Crystal record: KAgGeF6 (F-43m)

KAgGeF6 was modelled from KAgSiF6 (F-43m; itself a randomly generated crystal) by replacing Si by Ge.

How was it computed?
PBE: plane-wave DFT (VASP), gave the structure
PBE0@PBE: hybrid DFT (GPAW), at the PBE geometry
PET-MAD-S 1.6: machine-learned potential, relaxed for itself
r2SCAN: meta-GGA DFT (VASP), relaxed for itself

Computing times, on virtual CPUs of a shared server
Method | k-points | One run
PBE (VASP) | 5×5×5 | not given
r2SCAN (VASP) | 5×5×5 | not given
PBE0@PBE (GPAW) | 3×3×3 | 76 s on 2 CPUs
PET-MAD-S 1.6 | n/a | under 1 s on 1 CPU
One run is the wall time to compute the 9-atom cell from scratch, at fixed geometry with those k-points, plus any analysis of its bands, orbitals and charges, which differs between methods.

Where are the atoms?
data_KAgGeF6
_symmetry_space_group_name_H-M 'F-43m'
_symmetry_Int_Tables_number 216
_cell_length_a 8.566
_cell_length_b 8.566
_cell_length_c 8.566
_cell_angle_alpha 90
_cell_angle_beta 90
_cell_angle_gamma 90
loop_
_atom_site_label
_atom_site_fract_x
_atom_site_fract_y
_atom_site_fract_z
F1 0.0354 0.25 0.75
Ge1 0.25 0.25 0.75
K1 0 0 0.5
Ag1 0.25 0.25 0.25

What is known of its stability?
At 0 K, PBE finds it unstable, with imaginary vibration at the zone centre (down to 48i cm⁻¹).

What does the calculation predict?
Property | Method and value
Band gap (eV) | PBE gives 2.22, PBE0@PBE gives 5.13, r2SCAN gives 2.71
Formation energy (eV/atom) | PBE gives −2.266, PET-MAD-S 1.6 gives −2.503, r2SCAN gives −2.490
Volume per atom (Å³) | PBE gives 17.46, PET-MAD-S 1.6 gives 16.46, r2SCAN gives 16.55
Mean static permittivity | PBE gives 7.9
Bulk modulus (GPa) | PBE gives 38, PET-MAD-S 1.6 gives 48
Harmonic-mean electron mass (m_e) | PBE gives 0.512
Mean electronic permittivity | PBE gives 2.21
Shear modulus (GPa) | PBE gives 10, PET-MAD-S 1.6 gives 13

In PBE the gap is direct; the valence edge is mainly Ag d; the conduction edge is mainly Ag s and Ge s.